Relaxed structures: amorphous Si78Y16Ca6 oxynitride with 59% N

A learned potential made each cell by melting and quenching, and DFT then relaxed it at 0 K.

A cell of the glass, with its volume free (Ca2N35O24Si32Y7), relaxed in r2SCAN+rVV10:
100
Lattice="10.7579 0 0 0 10.7579 0 0 0 10.7579" pbc="T T T"
Ca 3.025 10.472 0.024
N 6.65 9.067 0.244
O 7.249 1.511 0.316
N 5.372 3.614 0.279
N 9.446 9.411 0.327
N 10.516 3.283 0.417
Si 7.425 5.977 0.646
N 7.915 4.243 0.675
O 1.36 8.751 0.736
Si 10.615 1.584 0.808
Si 1.622 7.073 0.837
N 0.036 6.528 0.935
Si 5.317 8.107 0.88
N 5.77 6.359 1.132
O 5.282 0.236 1.163
Si 8.03 8.864 1.214
N 0.996 0.467 1.286
Si 0.179 9.765 1.337
Si 9.286 3.651 1.561
Si 5.126 4.627 1.618
N 3.462 4.552 1.738
N 8.294 7.147 1.739
N 9.504 2.006 2.189
Si 9.893 6.466 2.322
O 2.36 6.947 2.267
O 5.175 8.771 2.459
N 7.552 9.936 2.534
Si 5.808 10.364 2.622
N 9.561 4.814 2.769
O 10.166 9.574 2.802
Si 2.868 5.532 2.934
O 5.972 4.352 3.015
Ca 6.347 6.935 3.396
Si 8.812 9.93 3.646
O 4.117 6.268 3.823
N 10.43 7.148 3.775
N 5.431 0.623 3.938
Si 9.687 1.877 3.905
N 1.835 4.95 4.108
Si 9.228 4.614 4.44
Y 6.153 2.83 4.513
O 9.098 0.469 4.558
N 0.54 2.07 4.583
N 8.513 3.009 4.593
N 8.192 6.001 4.842
O 8.354 8.782 4.783
Si 9.229 7.382 4.864
Si 1.058 3.747 4.978
Si 4.264 6.2 5.432
Si 4.889 0.146 5.516
Y 1.186 6.644 5.467
N 10.452 4.58 5.638
O 5.808 6.678 5.594
N 3.1 0.315 5.799
Si 1.737 1.487 5.782
O 4.258 4.625 5.865
O 5.372 9.414 5.901
N 2.203 3.058 6.099
Si 7.128 5.895 6.148
O 3.274 7.167 6.215
O 9.971 7.503 6.299
O 1.142 9.122 6.342
N 5.948 1.129 6.637
N 6.867 4.304 6.594
Y 8.614 2.929 6.939
Si 3.269 3.939 7.032
Si 2.212 10.214 7.029
N 1.06 0.756 7.244
Y 7.059 9.52 7.214
O 7.616 6.932 7.314
Si 10.737 8.508 7.364
N 2.542 5.144 7.918
N 4.471 3.126 8.012
Si 5.899 4.194 8.05
Si 5.569 1.756 8.185
N 9.531 9.299 8.204
O 10.26 2.862 8.311
N 0.86 7.433 8.272
O 2.922 9.692 8.363
O 5.887 8.269 8.522
Si 0.614 1.561 8.649
N 5.411 5.699 8.59
Y 3.727 7.579 8.585
Si 6.654 6.831 8.705
N 6.868 2.901 8.815
Si 1.459 5.991 8.824
O 0.045 5.176 9.198
O 7.651 10.637 9.268
O 5.261 0.645 9.395
N 1.674 2.648 9.463
Si 0.264 3.631 9.631
Si 9.265 10.302 9.552
N 10.338 0.817 9.822
N 7.789 6.512 9.86
Y 9.821 7.277 9.855
Y 3.372 4.142 10.161
N 2.36 6.322 10.241
Si 6.407 0.124 10.569
Si 6.875 3.048 10.615
O 4.049 8.426 10.726

A cell of the glass, with its volume free (Ca3N34O23Si31Y6), relaxed in r2SCAN+rVV10:
97
Lattice="10.5521 0 0 0 10.5521 0 0 0 10.5521" pbc="T T T"
Ca 7.575 0.535 0.056
Si 2.451 10.457 0.063
N 3.594 2.876 0.155
N 5.026 7.65 0.154
N 9.69 9.988 0.466
Si 7.047 4.262 0.683
N 1.41 1.062 0.792
Si 5.176 2.715 1.01
O 9.426 2.002 1.06
Si 2.175 2.553 1.187
Si 10.375 0.674 1.322
N 0.917 3.75 1.322
N 8.582 4.516 1.292
N 3.547 10.002 1.365
O 3.012 5.468 1.471
Si 4.737 8.626 1.516
N 5.386 1.228 1.702
N 5.633 4.294 1.676
Si 9.784 3.438 1.777
Si 1.545 5.169 2.136
N 0.437 6.421 2.071
N 6.205 9.214 2.299
N 3.025 2.219 2.632
Ca 1.922 8.641 2.563
Si 3.781 0.618 2.746
O 3.988 7.735 2.66
Si 6.258 0.341 2.827
O 10.34 0.55 2.978
Y 4.585 5.716 3.286
O 6.612 6.631 3.289
N 7.752 0.788 3.438
O 9.701 3.466 3.392
O 10.32 8.739 3.401
Si 10.464 7.072 3.524
Si 6.614 8.218 3.675
N 2.031 4.616 3.78
Si 9.191 10.096 3.853
O 2.579 10.454 3.871
N 4.99 0.365 3.965
Si 2.943 3.114 4.071
Y 7.892 4.766 4.067
N 8.077 8.796 4.273
O 4.436 3.65 4.491
O 1.349 7.15 4.455
N 9.332 6.352 4.568
Y 10.506 2.174 4.96
Si 2.076 5.827 5.022
Si 7.794 1.27 5.134
N 5.602 8.401 5.241
N 2.245 2.188 5.304
O 3.628 6.147 5.331
N 9.261 0.406 5.407
Si 2.568 0.514 5.418
Si 8.81 7.728 5.392
Si 5.254 10.11 5.424
N 8.118 2.928 5.61
O 6.174 5.629 5.726
O 6.595 0.411 5.987
O 9.993 8.453 6.222
O 1.276 10.402 6.172
N 3.903 0 6.379
Si 6.162 7.146 6.353
Y 4.262 4.345 6.551
N 1.564 5.271 6.562
O 7.743 7.585 6.604
Si 0.573 9.233 7.019
O 10.347 3.102 7.199
Si 8.55 3.235 7.3
Ca 8.177 10.059 7.478
Si 1.142 3.942 7.641
N 1.625 8.02 7.591
Si 1.547 6.353 7.89
N 8.351 4.811 8.004
Si 4.062 0.107 8.088
N 2.62 3.373 8.13
N 5.864 6.861 8.087
N 7.836 1.963 8.202
N 5.637 4.107 8.288
Si 6.79 5.344 8.406
O 10.392 9.874 8.353
N 4.943 1.553 8.498
N 4.193 9.023 8.608
Si 6.325 2.56 8.726
O 0.66 5.198 8.754
Si 2.706 8.255 8.944
O 2.84 6.552 8.986
N 2.744 0.652 9.084
Si 3.411 2.255 9.091
Si 5.633 8.241 9.218
O 6.801 9.368 9.182
O 9.885 7.645 9.571
Si 10.496 9.096 9.872
Y 9.424 5.704 10.018
O 6.949 5.547 10.116
N 1.704 8.944 10.189
Y 4.361 5.479 10.337
N 6.537 2.79 10.448

A cell of the glass, with its volume free (Ca2N34O24Si32Y6), relaxed in r2SCAN+rVV10:
98
Lattice="10.5115 0 0 0 10.5115 0 0 0 10.5115" pbc="T T T"
O 7.026 3.706 0.063
O 4.93 1.828 0.205
Y 3.741 10.26 0.161
Si 3.494 3.074 0.299
Si 6.108 5.013 0.602
O 10.299 9.023 0.561
Si 0.883 7.816 0.739
N 4.577 4.403 0.944
Y 8.607 7.333 0.915
N 9.648 3.699 1.024
N 2.279 8.646 1.144
N 4.869 8.032 1.237
Y 0.853 0.337 1.295
N 7.34 9.412 1.261
O 7.247 1.91 1.441
N 2.338 3.76 1.438
Si 8.116 3.565 1.806
N 0.023 6.854 1.841
N 7.241 5.13 1.972
Si 7.395 0.384 2.141
Si 0.74 3.537 2.056
Si 3.364 7.766 2.1
O 3.104 0.434 2.193
Si 3.575 4.853 2.349
Si 6.109 8.731 2.319
N 2.608 6.309 2.513
O 8.88 0.43 2.783
N 0.49 2.019 2.764
O 4.905 5.883 2.971
N 5.993 10.392 3.043
Si 0.972 6.23 3.07
O 0.598 4.654 3.268
Si 6.45 5.927 3.336
N 6.831 7.615 3.437
Si 9.576 1.754 3.508
N 8.448 3.059 3.46
O 3.836 8.678 3.48
Si 2.994 10.199 3.601
O 3.594 4.027 3.804
O 5.949 2.395 4.144
N 1.472 9.818 4.093
Si 5.591 0.838 4.451
Si 7.228 3.347 4.622
N 0.744 6.983 4.64
N 6.827 5.007 4.78
N 3.92 0.482 4.873
O 9.496 1.134 5.081
Si 1.124 8.636 5.199
Y 5.244 8.483 5.278
Si 3.294 4.018 5.358
O 2.414 2.696 5.642
N 6.67 0.192 5.652
Y 8.998 7.19 5.813
O 2.388 5.196 5.964
N 10.169 9.078 6
Si 8.033 1.077 6.089
Si 2.823 1.19 6.085
O 5.165 6.619 6.118
N 7.698 2.75 6.158
Si 1.414 6.429 6.181
Si 10.382 0.206 6.273
Si 5.869 5.215 6.27
N 4.669 3.958 6.449
N 2.204 7.934 6.536
N 1.368 0.694 6.781
O 4.401 9.208 7.083
N 0.053 6.256 7.167
N 9.034 0.573 7.379
O 3.799 1.564 7.432
O 7.655 7.392 7.438
N 6.977 4.977 7.579
Si 7.433 3.363 7.745
Ca 5.723 0.22 7.824
Si 4.522 3.028 7.889
Si 3.191 8.485 7.887
N 6.053 2.571 8.471
Si 7.533 6.253 8.601
Y 1.442 2.249 8.653
Ca 0.069 9.201 8.725
N 8.742 2.982 8.773
Si 0.151 5.895 8.809
O 2.498 9.555 8.903
Si 9.022 1.28 8.987
O 3.896 7.367 8.969
O 3.526 3.507 9.101
N 0.622 4.323 9.212
N 8.973 5.754 9.481
O 8.378 8.594 9.526
N 5.682 9.251 9.574
N 7.481 0.763 9.67
N 10.459 0.967 9.735
O 0.851 7.14 9.684
Si 9.581 4.073 9.847
N 6.358 6.398 10.001
Si 5.16 7.686 9.984
Si 7.257 9.61 10.047
Si 6.463 2.131 10.187
O 2.519 1.644 10.456

A cell of the glass, with its volume free (Ca3N35O25Si32Y7), relaxed in r2SCAN+rVV10:
102
Lattice="10.9339 0 0 0 10.9339 0 0 0 10.9339" pbc="T T T"
N 8.503 5.576 0.038
N 10.316 3.491 0.234
Si 6.853 6.153 0.21
N 6.396 10.125 0.183
N 5.632 5.087 0.316
Si 6.048 3.411 0.397
Si 7.715 9.229 0.613
Si 9.081 7.055 0.683
O 1.186 5.379 0.862
Si 2.43 8.873 1.347
N 8.992 10.006 1.33
N 10.487 7.425 1.399
N 7.442 7.513 1.452
Ca 5.221 0.526 1.639
Si 2.354 2.646 1.618
O 1.267 10.053 1.715
Si 10.31 2.836 1.813
O 8.943 1.879 1.937
N 6.212 2.699 1.911
Si 0.823 6.527 1.955
O 3.846 9.331 2.014
O 3.265 1.412 2.142
N 0.814 1.93 2.077
O 2.188 7.459 2.165
Si 8.895 0.229 2.457
O 2.804 3.834 2.664
Si 0.999 0.352 2.77
Si 7.415 2.316 2.955
N 10.093 3.944 3.061
O 7.876 5.685 3.216
Si 6.902 7.003 3.217
N 5.207 7.113 3.156
O 10.321 0.159 3.305
N 7.56 0.628 3.414
Si 4.569 8.694 3.415
N 0.914 5.986 3.644
O 5.67 9.926 3.553
Y 3.419 5.697 3.696
Si 8.736 4.585 4.105
N 1.788 0.133 4.241
Si 0.307 4.398 4.211
N 7.805 3.213 4.305
Y 3.191 2.128 4.388
Si 6.339 0.162 4.527
O 5.369 1.514 4.54
O 7.239 7.607 4.764
N 3.618 8.723 4.796
O 1.351 3.493 5.026
Si 10.92 6.691 5.01
O 4.038 4.191 5.246
N 9.996 5.191 5.229
N 10.127 8.125 5.335
Si 2.639 10.008 5.298
Y 10.687 10.543 5.421
Y 6.081 3.473 5.736
O 7.335 5.24 5.952
N 6.686 10.546 6.047
O 1.21 6.472 6.202
Si 7.123 6.8 6.219
O 1.444 9.245 6.21
N 3.463 0.122 6.347
Y 4.962 9.175 6.868
O 10.909 1.124 6.963
O 5.671 7.04 6.952
Si 9.687 8.331 6.993
Ca 2.21 4.218 7.129
Si 1.378 7.851 7.208
N 9.291 10 7.208
N 8.305 7.338 7.435
Si 7.67 10.615 7.391
Ca 10.019 5.499 7.746
N 6.259 2.884 7.905
Si 3.336 0.522 7.97
N 2.826 7.745 8.003
Si 9.957 0.508 8.11
N 8.317 1.133 8.148
N 10.89 7.902 8.114
N 3.354 2.231 8.287
N 6.938 9.453 8.473
N 4.997 0.314 8.686
Si 7.716 2.622 8.728
O 8.962 3.788 8.72
Si 5.115 2.012 8.765
O 2.409 10.421 8.812
Y 4.586 6.477 8.93
Si 7.72 8.008 8.932
O 3.444 4.676 9.013
O 0.705 4.686 9.09
Si 2.91 8.895 9.298
N 4.581 8.74 9.416
O 10.545 0.21 9.55
Si 5.706 9.957 9.613
O 6.648 6.953 9.657
Si 3.364 3.236 9.766
N 8.707 8.289 10.323
N 4.833 2.588 10.38
N 7.503 2.986 10.432
Si 8.867 3.992 10.431
Si 0.845 4.263 10.632
N 2.068 8.604 10.701
Y 10.806 9.368 10.652
N 2.151 3.151 10.924

A cell of the glass, with its volume free (Ca2N35O24Si32Y7), relaxed in r2SCAN+rVV10:
100
Lattice="10.5974 0 0 0 10.5974 0 0 0 10.5974" pbc="T T T"
O 9.017 3.066 0.072
O 7.29 8.949 0.179
Si 1.876 5.145 0.274
O 9.297 10.457 0.851
Si 0.357 0.134 0.997
N 8.273 5.449 0.972
Si 4.631 7.587 1.004
O 0.44 5.428 1.073
N 1.254 9.237 1.051
N 5.849 1.231 1.209
Si 5.107 2.714 1.276
Si 9.678 6.407 1.275
Si 8.217 9.34 1.449
O 2.89 5 1.628
N 5.828 6.704 1.622
Y 10.411 3.384 1.784
O 6.058 3.967 1.929
Si 6.854 5.484 1.963
O 9.237 8.081 1.977
N 0.841 1.335 2.063
N 3.75 8.263 2.157
O 3.871 2.742 2.379
Si 2.258 8.845 2.497
Si 6.159 0.512 2.705
N 7.378 9.921 2.758
O 9.773 5.893 2.927
Si 3.054 4.065 2.954
N 1.114 7.787 3.314
Si 10.149 8.517 3.417
O 1.511 3.734 3.461
Si 1.067 0.521 3.587
N 10.253 10.155 3.597
O 6.688 1.718 3.715
N 7.221 5.618 3.654
N 2.464 10.138 3.681
O 5.02 10.412 3.667
Ca 5.632 7.768 3.753
N 9.566 3.023 3.998
Si 8.735 6.213 4.143
Y 6.011 3.698 4.241
O 3.937 4.489 4.256
Y 8.508 0.679 4.476
N 9.077 7.835 4.567
Si 0.557 3.074 4.67
Si 3.821 10.384 4.752
Si 1.66 7.318 4.864
O 3.253 7.741 4.946
N 1.129 1.553 4.964
Si 9.036 3.808 5.438
N 1.601 5.729 5.413
O 3.521 1.123 5.646
N 9.185 5.518 5.641
N 7.519 3.418 5.923
N 0.749 8.28 6.076
Si 9.58 8.407 6.128
N 4.6 9.507 6.133
N 5.359 6.629 6.172
N 8.842 9.903 6.212
N 0.029 3.653 6.286
Si 0.253 5.412 6.338
Si 4.214 7.844 6.321
Si 2.104 1.578 6.388
Y 3.572 4.96 6.636
N 6.701 0.878 6.892
O 2.608 2.964 7.135
Y 7.118 5.777 7.198
Si 6.94 2.548 7.265
Si 5.348 10.466 7.436
O 9.011 7.561 7.497
Si 7.922 10.31 7.528
N 5.6 3.552 7.64
N 3.094 7.45 7.615
Si 1.392 7.753 7.58
N 1.182 0.954 7.67
N 0.554 6.214 7.86
O 8.157 2.433 8.347
N 6.575 9.498 8.3
O 4.297 0.587 8.411
Y 10.376 3.127 8.647
Si 0.301 10.484 8.608
O 9.197 10.567 8.656
N 8.99 5.04 8.806
Si 9.7 6.58 8.758
N 0.954 8.893 8.813
N 4.176 5.346 8.937
O 7.034 6.871 9.053
Si 5.218 4.093 9.2
Si 3.639 6.897 9.192
Y 2.775 1.867 9.298
Si 6.443 8.272 9.503
O 0.639 0.719 10.049
O 6.638 4.145 10.005
N 4.753 8.013 9.953
N 1.494 3.684 10.094
Ca 7.653 1.166 10.218
Si 8.206 4.464 10.183
N 2.246 6.8 10.258
N 10.043 7.281 10.322
O 4.498 3.057 10.354
Si 1.008 8.069 10.36

A cell of the glass, with its volume free (Ca2N34O24Si32Y6), relaxed in r2SCAN+rVV10:
98
Lattice="10.617 0 0 0 10.617 0 0 0 10.617" pbc="T T T"
Si 6.219 2.236 0.017
N 9.161 4.869 0.081
O 2.729 6.302 0.057
Si 3.383 7.813 0.166
N 2.134 9.068 0.242
N 4.724 3.162 0.415
N 6.038 0.569 0.491
Si 0.757 1.367 0.532
Si 8.731 8.171 0.502
N 6.17 5.825 0.753
Si 7.429 10.316 0.792
N 7.212 3.238 0.967
N 10.25 7.89 1.155
Y 3.908 1.148 1.334
Si 5.83 4.169 1.319
N 0.279 0.029 1.451
O 1.77 2.23 1.475
N 7.247 8.56 1.544
Si 0.858 9.025 1.518
Si 5.803 7.303 1.584
N 4.193 7.927 1.691
N 8.207 0.49 2.149
Si 9.834 0.722 2.613
O 10.281 2.296 2.705
O 5.562 1.588 2.882
Ca 8.393 3.584 2.892
O 1.288 4.404 2.921
Si 1.559 2.81 2.975
N 5.55 4.305 3.029
N 1.694 8.792 2.992
O 3.305 2.738 3.088
Si 3.428 8.694 3.065
O 3.951 10.23 3.172
Si 6.971 0.795 3.338
N 6.111 7.105 3.255
Si 7.188 8.398 3.385
Si 4.819 2.875 3.647
O 9.683 5.181 3.944
O 10.226 0.068 4.111
Si 5.867 5.637 4.095
O 1.003 6.697 4.143
N 6.713 9.863 4.065
Si 0.685 5.168 4.217
O 8.495 7.795 4.228
O 1.382 2.14 4.439
N 7.618 1.85 4.474
Si 1.591 8.095 4.621
O 7.389 5.354 4.653
N 3.324 8.071 4.75
Si 8.737 6.23 4.863
Si 0.684 0.897 5.167
N 4.873 2.563 5.283
N 4.724 5.699 5.271
Y 4.433 10.298 5.435
O 1.298 4.526 5.561
Si 6.496 2.196 5.722
Y 8.315 10.299 5.725
N 1.951 0.116 5.896
O 9.975 1.374 6.099
Si 4.172 7.083 6.075
Y 3.392 4.118 6.182
N 0.856 8.351 6.208
N 9.445 6.307 6.324
N 6.365 0.684 6.524
O 7.094 3.393 6.641
N 5.003 8.4 6.739
Si 10.212 7.521 7.133
Si 1.608 9.633 7.117
O 3.412 6.159 7.293
Ca 0.123 4.763 7.431
O 9.084 8.71 7.54
Si 9.75 1.819 7.69
O 0.751 2.131 7.872
N 8.587 0.554 8.053
Si 6.72 0.666 8.167
Si 7.327 3.543 8.239
N 3.022 9.645 8.198
O 3.114 3.391 8.269
Si 4.687 8.891 8.326
N 9.08 3.261 8.365
O 0.251 6.848 8.468
N 0.506 9.928 8.544
O 5.884 10.002 8.71
Si 9.396 9.833 8.751
N 6.534 2.162 8.944
N 6.762 4.952 8.918
Si 1.838 2.707 9.005
Y 4.411 5.43 9.293
Si 1.966 10.103 9.473
N 4.574 7.793 9.602
N 0.894 3.937 9.72
N 2.035 1.165 9.966
Si 9.846 3.538 9.966
O 8.15 7.091 10.081
Si 7.614 5.532 10.263
N 8.626 9.677 10.282
Y 0.531 6.134 10.503
O 9.983 1.991 10.575
